Relaxed structures from a DFT study of an O vacancy near the interface of amorphous Al2O3 on amorphous In3GaZn2O8

They can include metastable forms and reference structures, such as a clean host or a free molecule. Learned potentials proposed many of the starting structures, and made any amorphous part.

A reaction's end (Al52Ga10HIn30O157Zn20, charge +1), relaxed in r2SCAN:
270
Lattice="11 0 0 0 11 0 0 0 26.1985" pbc="T T T"
O 0.358 10.187 0.2
In 8.306 3.524 0.335
O 7.536 9.505 0.267
In 2.545 3.834 0.556
O 5.596 7.161 0.618
Zn 6.851 0.239 0.84
Zn 3.557 0.46 0.771
O 9.252 5.245 0.912
Ga 5.738 5.266 1.038
In 3.523 7.522 1.084
O 1.377 7.855 1.15
In 9.415 9.252 1.086
O 5.98 3.215 1.172
In 0.089 6.18 1.264
O 3.867 5.258 1.439
Zn 0.032 2.528 1.547
O 3.288 9.772 1.708
O 9.175 2.32 1.778
O 3.311 2.128 1.929
Zn 1.355 9.796 1.961
O 1.041 4.094 2.114
O 9.401 7.594 2.39
O 5.844 0.181 2.499
O 0.841 0.91 2.545
Zn 8.485 5.774 2.613
O 8.875 10.618 2.628
O 6.554 5.63 2.748
In 5.345 2.201 2.845
O 4.006 7.365 3.145
Zn 4.109 5.211 3.431
Ga 10.369 0.209 3.513
Ga 2.329 1.618 3.457
O 0.607 6.664 3.491
In 4.316 9.587 3.523
Zn 8.876 2.735 3.62
O 0.266 9.539 3.661
O 9.488 4.545 3.897
O 7.174 1.997 4.042
In 0.714 4.638 4.086
Ga 10.199 7.837 4.057
Zn 2.358 7.229 4.225
O 6.156 9.005 4.215
In 7.306 10.756 4.226
O 3.484 0.427 4.282
O 4.697 3.561 4.309
In 6.365 6.964 4.426
O 1.724 2.785 4.742
O 10.076 1.476 4.813
O 2.651 5.39 4.812
O 8.486 7.09 4.951
O 2.921 8.808 5.222
Zn 1.149 9.495 5.455
O 8.847 10.002 5.571
In 6.251 2.712 5.779
O 6.953 4.766 5.751
O 10.831 7.986 5.848
In 8.978 5.159 5.872
O 6.264 0.454 6.013
O 5.026 6.772 6.008
Zn 4.192 0.378 6.081
In 3.156 3.877 6.124
O 0.101 4.759 6.132
Zn 0.465 2.694 6.246
O 4.362 2.242 6.629
In 9.776 0.438 6.724
In 8.871 8.259 6.849
Zn 0.413 6.458 7.04
In 3.879 8.123 7.043
O 0.712 10.584 6.979
H 7.574 2.962 7.138
Zn 5.82 5.477 7.181
O 10.054 2.356 7.524
O 9.423 6.284 7.638
O 4.257 10.149 7.589
O 1.887 2.901 7.655
O 7.061 8.57 7.75
O 1.757 7.651 7.821
O 4.19 4.588 7.991
In 6.432 10.608 7.975
Ga 0.863 9.303 8.282
O 8.461 0.25 8.395
In 3.904 2.474 8.669
In 8.053 2.353 8.783
O 10.12 8.937 8.826
O 6.008 1.608 8.91
O 6.629 5.651 8.89
O 4.31 7.781 9.12
In 0.331 2.926 9.185
Zn 8.579 5.465 9.23
In 6.533 7.777 9.643
O 9.314 3.748 9.798
Zn 2.262 7.39 9.801
O 1.851 9.5 9.823
In 4.002 9.935 9.83
O 3.324 0.941 9.936
In 4.737 5.244 10.006
O 6.113 9.874 10.044
O 10.911 1.045 10.057
In 9.244 10.872 10.328
O 1.824 3.652 10.401
O 8.488 7.05 10.439
Ga 10.126 7.866 10.386
Zn 1.575 0.323 10.611
O 4.595 3.235 10.634
O 0.521 6.745 10.588
O 7.988 1.508 10.886
Zn 5.926 1.649 10.867
O 3.164 6.259 11.095
O 5.938 6.419 11.3
Ga 3.018 2.715 11.581
O 9.894 9.347 11.566
In 1.408 5.231 11.875
In 9.083 2.908 11.979
O 3.723 9.482 11.982
Zn 7.766 6.383 12.197
O 2.065 1.254 12.253
O 10.801 3.898 12.429
In 4.485 7.434 12.36
O 5.315 1.201 12.628
O 7.878 4.501 12.634
O 6.208 8.56 12.794
Zn 5.508 10.316 12.774
O 2.893 4.015 12.869
O 9.995 1.287 13.242
Ga 9.904 8.855 13.356
Ga 0.815 1.396 13.564
O 8.663 7.488 13.565
In 2.442 9.422 13.634
O 0.618 8.321 13.747
O 0.874 5.605 14.022
O 3.345 7.493 14.024
Ga 5.9 1.939 14.202
Al 10.918 4.166 14.159
O 5.653 3.789 14.281
Al 7.466 4.166 14.315
O 7.72 2.353 14.395
Zn 3.839 4.414 14.397
In 7.125 8.546 14.63
O 1.31 10.92 14.55
O 0.887 2.815 14.73
O 6.363 10.536 14.673
O 9.387 9.87 14.841
O 9.409 4.448 15.04
Al 0.741 7.036 14.959
In 9.142 1.024 15.213
O 7.236 5.649 15.378
O 3.059 9.374 15.714
O 5.236 1.558 15.948
O 4.032 5.746 15.899
Al 8.938 5.945 15.937
O 10.195 7.217 15.87
Al 3.621 7.621 15.861
O 5.602 7.672 15.957
O 1.904 6.865 16.236
Al 6.138 0.065 16.321
O 2.983 3.502 16.273
Al 9.758 8.919 16.339
Al 1.807 10.504 16.253
Al 5.739 5.845 16.415
Al 1.198 2.616 16.498
O 8.064 8.446 16.648
O 10.359 2.042 16.701
Al 2.357 5.172 16.69
O 7.826 0.381 16.811
O 2.029 1.118 16.875
O 0.276 9.702 16.938
Al 4.521 2.86 16.956
O 0.621 4.3 17.026
O 5.702 4.176 17.256
Al 9.755 3.579 17.392
O 5.485 9.839 17.403
O 8.868 5.162 17.532
Al 6.514 8.265 17.505
O 8.016 2.882 17.827
O 3.838 7.75 17.861
O 6.596 6.407 17.983
Al 7.247 4.457 18.122
O 2.574 10.248 18.227
Al 7.899 1.23 18.356
O 4.17 2.016 18.448
O 2.528 5.298 18.441
Al 4.071 9.403 18.351
Al 2.51 1.121 18.709
Al 0.82 9.621 18.677
O 1.403 2.575 18.794
Al 2.686 6.961 18.936
Al 1.091 4.374 19.083
O 6.447 0.615 19.184
O 10.169 3.505 19.2
O 1.305 7.999 19.169
O 6.81 8.562 19.258
O 10.134 9.105 19.285
O 9.305 0.896 19.384
Al 10.862 1.863 19.532
O 0.027 5.754 19.491
O 0.769 0.219 19.555
Al 7.199 6.832 19.695
O 7.481 4.747 19.882
Al 10.646 7.451 19.924
Al 5.03 1.552 19.956
Al 9.411 5.054 19.985
O 8.906 6.826 20.041
O 4.516 9.383 20.144
Al 6.362 10.012 20.302
Al 9.456 10.366 20.277
O 3.319 0.886 20.414
O 3.427 6.804 20.527
O 5.861 2.859 20.943
O 1.851 4.317 20.872
O 5.918 6.421 20.872
O 7.951 10.23 21.096
O 0.419 1.927 21.271
Al 6.095 4.669 21.298
Al 4.811 7.794 21.28
Al 0.934 0.216 21.45
O 5.533 0.379 21.41
Al 3.763 10.482 21.504
Al 2.936 5.517 21.613
O 0.121 7.456 21.643
O 2.044 9.843 21.557
O 9.752 4.699 21.704
O 10.394 10.432 21.748
O 6.154 8.799 21.977
Al 1.381 3.111 22.067
O 4.352 4.606 22.197
Al 6.423 1.716 22.258
Al 1.684 8.177 22.392
Al 0.128 5.785 22.541
O 3.623 8.317 22.569
O 8.113 2.19 22.66
Al 7.552 9.546 22.67
O 7.143 4.816 22.812
O 1.909 6.344 22.774
Al 8.702 3.916 22.887
O 2.771 2.425 22.976
O 0.667 4.087 23.282
O 3.942 10.918 23.333
O 0.983 0.453 23.449
Al 10.454 10.031 23.444
Al 4.13 3.426 23.5
O 8.988 8.903 23.497
O 7.026 0.042 23.629
O 5.567 2.389 23.684
Al 2.621 0.901 23.884
O 0.742 8.839 23.871
O 10.098 5.964 23.977
O 5.02 6.454 24.08
Al 8.364 1.312 24.229
Al 6.558 5.751 24.227
Al 4.143 7.916 24.191
Al 5.375 10.796 24.376
O 9.259 3.489 24.538
Al 9.302 7.405 24.475
O 9.786 0.332 24.572
O 7.587 7.094 24.841
O 5.39 9.091 24.821
Al 10.953 4.127 24.872
Al 0.468 0.76 25.338
O 4.009 3.439 25.282
O 2.83 8.103 25.336
O 2.294 0.809 25.572
Al 5.675 2.624 25.602
O 6.566 4.585 25.567
Al 1.042 8.516 25.628
O 7.434 1.787 25.669
O 5.159 0.785 25.843
O 0.339 2.503 25.794
Al 6.566 8.203 25.816
O 1.057 5.106 25.879
O 10.268 7.871 25.878

A reaction's end (Al52Ga10HIn30O157Zn20, charge +1), relaxed in r2SCAN:
270
Lattice="11 0 0 0 11 0 0 0 26.1985" pbc="T T T"
O 0.369 10.205 0.188
In 8.314 3.546 0.345
O 7.527 9.539 0.28
In 2.561 3.841 0.558
O 5.628 7.177 0.644
Zn 3.579 0.536 0.789
Zn 6.838 0.279 0.865
O 9.294 5.266 0.893
Ga 5.743 5.271 1.045
In 3.549 7.559 1.063
O 1.401 7.881 1.143
In 9.417 9.28 1.069
O 5.995 3.245 1.208
In 0.135 6.187 1.249
O 3.864 5.305 1.415
Zn 0.001 2.572 1.558
O 3.308 9.813 1.679
O 9.144 2.375 1.84
Zn 1.374 9.831 1.933
O 3.352 2.18 1.952
O 1.052 4.12 2.11
O 9.364 7.645 2.405
O 5.856 0.327 2.532
O 0.851 0.941 2.511
Zn 8.529 5.797 2.591
O 8.904 10.655 2.611
O 6.604 5.619 2.744
In 5.409 2.337 2.981
O 4.021 7.402 3.136
Ga 2.336 1.645 3.431
Zn 4.03 5.278 3.407
Ga 10.402 0.232 3.496
O 0.6 6.683 3.454
In 4.302 9.669 3.504
O 0.297 9.561 3.649
Zn 8.86 2.732 3.699
O 9.502 4.556 3.889
Ga 10.21 7.884 4.029
O 6.189 9.058 3.97
In 0.754 4.662 4.087
Zn 2.346 7.27 4.2
In 7.34 10.763 4.191
O 3.408 0.42 4.308
O 7.178 2.01 4.257
O 4.686 3.731 4.32
In 6.318 7.075 4.253
O 1.756 2.815 4.719
O 10.113 1.471 4.814
O 2.627 5.458 4.859
O 8.401 7.074 4.951
O 2.94 8.82 5.221
Zn 1.156 9.492 5.456
O 8.864 9.982 5.549
In 9.104 5.248 5.822
O 10.818 7.958 5.815
O 5.093 6.814 5.918
O 6.181 0.165 6.003
In 3.267 3.848 6.045
Zn 4.104 0.299 6.115
O 0.156 4.759 6.133
In 6.481 2.292 6.235
Zn 0.51 2.681 6.23
O 7.166 4.515 6.261
O 4.405 2.167 6.594
In 9.787 0.417 6.726
In 8.871 8.253 6.858
In 3.862 8.089 7.038
O 0.72 10.561 6.984
Zn 0.456 6.45 7.052
H 7.399 4.246 7.175
Zn 5.696 5.61 7.217
O 10.076 2.342 7.49
O 1.928 2.853 7.622
O 9.46 6.287 7.643
O 4.185 10.096 7.643
O 1.77 7.651 7.81
O 7.057 8.484 7.772
O 4.179 4.567 7.961
In 6.413 10.489 8.027
Ga 0.87 9.292 8.298
O 8.45 0.187 8.382
In 3.865 2.422 8.642
In 8.033 2.348 8.684
O 10.13 8.897 8.813
O 5.902 1.446 8.889
O 6.631 5.611 8.883
O 4.314 7.685 9.092
In 0.348 2.887 9.159
Zn 8.607 5.427 9.228
In 6.533 7.711 9.679
O 9.355 3.714 9.782
Zn 2.276 7.357 9.805
O 1.847 9.459 9.847
In 3.981 9.929 9.86
O 3.265 0.938 9.98
O 10.894 1.008 10.032
In 4.732 5.197 10.013
O 6.088 9.783 10.081
In 9.218 10.855 10.322
O 1.839 3.601 10.384
O 8.504 7.001 10.445
Ga 10.136 7.833 10.38
Zn 1.526 0.274 10.643
O 4.604 3.189 10.593
O 0.534 6.71 10.577
O 7.969 1.514 10.823
Zn 5.933 1.633 10.846
O 3.17 6.223 11.107
O 5.937 6.364 11.321
Ga 3.024 2.627 11.55
O 9.89 9.322 11.554
In 9.096 2.9 11.919
In 1.425 5.175 11.862
O 3.722 9.453 11.992
Zn 7.777 6.343 12.206
O 2.044 1.196 12.274
O 10.807 3.879 12.424
In 4.486 7.401 12.374
O 5.318 1.177 12.617
O 7.885 4.462 12.631
O 2.908 3.94 12.842
O 6.207 8.529 12.797
Zn 5.513 10.29 12.773
O 9.973 1.274 13.228
Ga 9.903 8.833 13.347
Ga 0.792 1.369 13.573
O 8.665 7.463 13.563
In 2.434 9.413 13.638
O 0.617 8.295 13.735
O 0.899 5.569 14.024
O 3.336 7.483 14.028
Ga 5.89 1.924 14.194
Al 10.916 4.147 14.152
O 5.649 3.774 14.272
Al 7.469 4.138 14.314
O 7.704 2.331 14.423
Zn 3.825 4.376 14.384
In 7.128 8.522 14.63
O 1.282 10.894 14.565
O 0.877 2.793 14.73
O 6.365 10.512 14.67
O 9.385 9.847 14.834
Al 0.749 7.011 14.948
O 9.409 4.433 15.033
In 9.133 1.005 15.209
O 7.234 5.628 15.372
O 3.055 9.363 15.719
O 5.225 1.537 15.943
O 4.027 5.726 15.888
Al 8.937 5.928 15.93
O 10.2 7.196 15.86
Al 3.618 7.607 15.862
O 5.6 7.654 15.957
O 1.902 6.851 16.238
Al 6.136 0.048 16.315
O 2.979 3.484 16.27
Al 9.762 8.896 16.33
Al 1.798 10.488 16.26
Al 5.736 5.825 16.406
Al 1.191 2.6 16.496
O 8.068 8.421 16.647
O 10.352 2.026 16.702
Al 2.358 5.156 16.684
O 7.822 0.363 16.815
O 2.02 1.103 16.882
O 0.27 9.683 16.947
Al 4.518 2.841 16.954
O 0.619 4.283 17.031
O 5.699 4.159 17.253
Al 9.75 3.563 17.395
O 5.486 9.825 17.401
O 8.865 5.147 17.527
Al 6.514 8.249 17.503
O 8.012 2.869 17.834
O 3.837 7.74 17.86
O 6.593 6.39 17.982
Al 7.243 4.445 18.121
O 2.572 10.236 18.234
Al 4.072 9.393 18.349
Al 7.898 1.215 18.358
O 4.168 2 18.45
O 2.53 5.286 18.437
Al 2.507 1.11 18.714
Al 0.817 9.61 18.683
O 1.403 2.564 18.803
Al 2.685 6.949 18.933
Al 1.093 4.364 19.08
O 6.446 0.604 19.192
O 10.166 3.496 19.205
O 1.304 7.988 19.172
O 6.81 8.55 19.257
O 10.136 9.099 19.302
O 9.304 0.889 19.389
Al 10.861 1.856 19.539
O 0.03 5.743 19.497
O 0.768 0.211 19.561
Al 7.2 6.82 19.691
O 7.48 4.738 19.884
Al 10.646 7.441 19.927
Al 5.027 1.542 19.961
Al 9.412 5.045 19.986
O 8.907 6.816 20.035
O 4.519 9.378 20.144
Al 6.365 10.004 20.302
Al 9.46 10.362 20.287
O 3.316 0.878 20.424
O 3.431 6.799 20.523
O 5.856 2.854 20.948
O 1.857 4.313 20.874
O 5.92 6.416 20.87
O 7.952 10.225 21.101
O 0.424 1.925 21.278
Al 6.095 4.666 21.299
Al 4.815 7.791 21.27
Al 0.94 0.214 21.45
O 5.531 0.372 21.419
Al 3.765 10.472 21.515
Al 2.94 5.515 21.613
O 0.118 7.451 21.646
O 2.043 9.84 21.566
O 9.748 4.705 21.711
O 10.396 10.441 21.759
O 6.159 8.792 21.981
Al 1.387 3.11 22.071
O 4.358 4.611 22.206
Al 6.422 1.712 22.263
Al 1.681 8.175 22.391
Al 0.133 5.784 22.54
O 3.631 8.322 22.56
O 8.112 2.191 22.664
Al 7.553 9.547 22.677
O 7.141 4.822 22.816
O 1.915 6.346 22.773
Al 8.695 3.915 22.885
O 2.777 2.432 22.986
O 0.665 4.086 23.282
O 3.94 10.919 23.35
O 0.987 0.456 23.47
Al 4.14 3.43 23.508
O 8.992 8.912 23.509
Al 10.459 10.045 23.455
O 7.028 0.048 23.635
O 5.574 2.39 23.692
Al 2.625 0.912 23.898
O 0.74 8.839 23.87
O 10.125 5.973 23.993
O 5.029 6.466 24.101
Al 8.359 1.319 24.238
Al 6.567 5.759 24.233
Al 4.157 7.933 24.181
Al 5.38 10.808 24.386
O 9.249 3.515 24.539
Al 9.317 7.413 24.481
O 9.784 0.346 24.581
O 5.401 9.1 24.825
Al 10.944 4.158 24.87
O 7.601 7.102 24.851
Al 0.467 0.79 25.344
O 4.028 3.453 25.291
O 2.842 8.129 25.323
O 2.295 0.871 25.59
Al 5.689 2.643 25.621
O 6.573 4.591 25.573
Al 1.053 8.534 25.622
O 7.443 1.807 25.683
O 5.17 0.804 25.848
O 0.298 2.525 25.809
Al 6.58 8.219 25.823
O 1.085 5.112 25.867
O 10.278 7.885 25.889

A reaction's end (Al52Ga10HIn30O157Zn20, charge +1), relaxed in r2SCAN:
270
Lattice="11 0 0 0 11 0 0 0 26.1985" pbc="T T T"
O 0.367 10.149 0.203
In 8.299 3.501 0.343
O 7.509 9.477 0.266
In 2.545 3.756 0.586
O 5.579 7.136 0.639
Zn 3.581 0.415 0.795
Zn 6.854 0.215 0.879
O 9.309 5.184 0.938
Ga 5.728 5.234 1.061
In 3.503 7.48 1.09
In 9.391 9.179 1.072
O 5.976 3.188 1.193
O 1.357 7.805 1.176
O 3.841 5.241 1.392
In 0.138 6.094 1.4
Zn 0.022 2.548 1.578
O 3.295 9.721 1.728
O 9.167 2.293 1.786
O 3.331 2.083 1.935
Zn 1.356 9.763 1.945
O 1.086 4.032 2.263
O 9.411 7.549 2.404
O 5.824 0.196 2.534
O 0.85 0.888 2.519
Zn 8.494 5.747 2.606
O 8.826 10.575 2.559
O 6.58 5.607 2.741
In 5.36 2.247 2.928
O 3.91 7.284 3.179
Ga 10.333 0.188 3.403
Ga 2.338 1.596 3.442
Zn 3.946 5.228 3.386
Zn 8.822 2.755 3.607
O 0.55 6.565 3.592
O 0.235 9.52 3.625
In 4.276 9.516 3.564
O 9.474 4.536 3.95
O 7.14 1.997 4.101
Ga 10.177 7.814 4.085
O 4.559 3.644 4.228
O 6.135 8.903 4.162
In 7.274 10.676 4.162
O 3.42 0.356 4.33
In 0.666 4.482 4.283
Zn 2.277 7.183 4.302
In 6.35 6.853 4.479
O 9.992 1.445 4.672
O 1.761 2.614 4.875
O 2.551 5.369 4.94
O 8.492 7.14 4.991
O 2.92 8.768 5.258
Zn 1.155 9.509 5.383
O 8.83 9.993 5.54
O 6.94 4.815 5.739
In 8.953 5.234 5.908
O 10.854 8.057 5.873
O 6.328 0.324 6.003
Zn 4.323 0.44 6.039
In 6.64 2.616 6.036
In 3.324 3.858 6.08
O 5.154 6.825 6.203
O 0.015 4.778 6.29
Zn 1.313 1.599 6.488
In 9.578 0.624 6.554
O 4.592 2.293 6.602
H 10.628 3.292 6.764
In 8.865 8.338 6.877
O 0.706 10.745 6.861
Zn 0.417 6.528 7.056
In 3.93 8.193 7.1
O 10.534 2.42 7.259
Zn 5.901 5.411 7.294
O 4.266 10.246 7.61
O 2.144 2.79 7.718
O 9.408 6.414 7.67
O 1.778 7.756 7.826
O 4.209 4.646 8.042
O 7.13 8.653 7.958
In 6.474 10.686 8.017
Ga 0.888 9.428 8.223
O 8.484 0.499 8.313
In 4.036 2.498 8.683
In 7.809 2.739 8.684
O 10.15 9.082 8.779
O 5.977 1.605 8.935
O 6.835 4.853 8.94
In 0.443 3.018 9.151
O 4.381 7.957 9.205
Zn 8.666 5.54 9.25
O 9.474 3.777 9.677
Zn 2.304 7.481 9.794
O 1.855 9.605 9.778
In 4.001 10.062 9.85
O 10.979 1.117 9.919
In 6.573 8.074 9.894
O 3.322 1.04 10.007
In 4.835 5.187 10.032
In 9.264 0.042 10.218
O 6.134 10.119 10.164
Ga 10.164 7.999 10.344
O 1.902 3.734 10.384
O 8.52 7.145 10.41
Zn 1.564 0.377 10.634
O 0.552 6.865 10.585
O 4.665 3.228 10.696
O 7.995 1.65 10.809
Zn 5.987 1.628 10.915
O 3.216 6.287 11.047
O 6.01 6.47 11.178
O 9.885 9.483 11.51
Ga 3.048 2.722 11.566
In 1.456 5.29 11.845
In 9.144 2.987 11.872
O 3.725 9.512 11.985
Zn 7.851 6.397 12.159
O 2.047 1.295 12.263
In 4.486 7.452 12.309
O 10.842 3.961 12.368
O 7.888 4.529 12.572
O 5.311 1.217 12.665
O 6.232 8.556 12.698
O 2.913 4.045 12.85
Zn 5.511 10.329 12.793
O 9.992 1.356 13.214
Ga 9.919 8.952 13.302
O 8.693 7.564 13.493
Ga 0.806 1.419 13.574
In 2.454 9.45 13.639
O 0.621 8.364 13.716
O 0.892 5.648 13.978
O 3.384 7.512 14.004
Al 10.936 4.207 14.101
Ga 5.884 2.026 14.196
O 5.668 3.87 14.248
Al 7.504 4.21 14.272
O 7.704 2.397 14.409
Zn 3.837 4.466 14.382
In 7.119 8.5 14.591
O 1.313 10.948 14.56
O 0.891 2.862 14.708
O 6.347 10.463 14.664
O 9.411 9.918 14.817
O 9.409 4.508 14.932
Al 0.74 7.069 14.927
In 9.126 1.061 15.187
O 7.256 5.701 15.336
O 3.046 9.377 15.712
O 10.193 7.238 15.836
O 5.232 1.564 15.919
O 4.036 5.757 15.906
Al 8.96 5.945 15.915
Al 3.623 7.625 15.856
O 5.605 7.677 15.946
O 1.901 6.865 16.206
Al 6.131 0.056 16.289
O 2.986 3.513 16.268
Al 9.758 8.944 16.305
Al 1.802 10.517 16.267
Al 5.757 5.848 16.393
Al 1.195 2.633 16.47
O 8.067 8.47 16.62
O 10.356 2.061 16.668
Al 2.355 5.18 16.695
O 7.813 0.396 16.787
O 2.016 1.138 16.884
Al 4.524 2.862 16.948
O 0.27 9.71 16.943
O 0.623 4.295 17.046
O 5.725 4.172 17.221
Al 9.762 3.557 17.439
O 5.482 9.845 17.395
O 8.873 5.133 17.486
Al 6.526 8.275 17.491
O 8.024 2.869 17.856
O 3.833 7.754 17.857
O 6.614 6.405 17.965
Al 7.257 4.449 18.114
O 2.572 10.256 18.218
Al 7.901 1.209 18.354
O 4.184 2.02 18.442
O 2.528 5.301 18.446
Al 4.072 9.406 18.351
Al 2.516 1.13 18.716
Al 0.816 9.618 18.685
O 1.407 2.572 18.839
Al 2.695 6.962 18.947
Al 1.1 4.369 19.102
O 6.454 0.597 19.188
O 10.168 3.492 19.231
O 1.31 7.995 19.17
O 6.814 8.555 19.247
O 10.139 9.095 19.302
O 9.313 0.88 19.382
O 0.02 5.742 19.495
O 0.772 0.207 19.582
Al 10.87 1.852 19.57
Al 7.202 6.824 19.689
O 7.49 4.747 19.875
Al 10.652 7.441 19.934
Al 5.044 1.543 19.952
Al 9.414 5.045 20.023
O 8.907 6.817 20.057
O 4.516 9.374 20.145
Al 6.367 9.998 20.306
Al 9.464 10.356 20.291
O 3.339 0.88 20.404
O 3.428 6.791 20.538
O 5.877 2.849 20.944
O 1.841 4.317 20.899
O 5.918 6.408 20.866
O 7.955 10.216 21.1
O 0.417 1.914 21.307
Al 6.1 4.659 21.305
Al 4.811 7.782 21.286
O 5.541 0.369 21.414
Al 0.932 0.201 21.486
Al 3.771 10.484 21.507
Al 2.942 5.507 21.633
O 0.14 7.431 21.649
O 2.055 9.837 21.572
O 9.761 4.679 21.734
O 10.393 10.415 21.77
O 6.157 8.783 21.969
Al 1.382 3.101 22.096
O 4.357 4.584 22.204
Al 6.426 1.706 22.266
Al 1.692 8.165 22.407
Al 0.146 5.768 22.569
O 3.626 8.294 22.58
O 8.117 2.163 22.685
Al 7.555 9.522 22.671
O 7.148 4.797 22.82
O 1.923 6.332 22.803
Al 8.706 3.89 22.913
O 2.777 2.403 22.985
O 0.685 4.076 23.324
O 3.949 10.905 23.339
O 0.99 0.433 23.473
Al 4.136 3.405 23.515
O 8.984 8.87 23.497
Al 10.451 10.001 23.466
O 7.026 0.005 23.642
O 5.573 2.37 23.693
Al 2.629 0.883 23.907
O 0.743 8.814 23.88
O 10.119 5.948 24.002
O 5.013 6.419 24.092
Al 8.352 1.261 24.247
Al 6.553 5.719 24.242
Al 4.125 7.875 24.204
Al 5.376 10.758 24.389
Al 9.292 7.377 24.484
O 9.787 0.302 24.591
O 9.265 3.487 24.562
O 5.369 9.053 24.824
Al 10.952 4.123 24.912
O 7.578 7.065 24.854
O 4.009 3.396 25.295
O 2.809 8.06 25.348
Al 0.477 0.732 25.366
O 2.307 0.789 25.596
Al 5.672 2.587 25.624
O 6.567 4.56 25.584
Al 1.02 8.465 25.642
O 7.432 1.759 25.681
O 0.342 2.478 25.825
Al 6.543 8.171 25.826
O 5.166 0.747 25.854
O 10.254 7.854 25.874
O 1.059 5.051 25.967
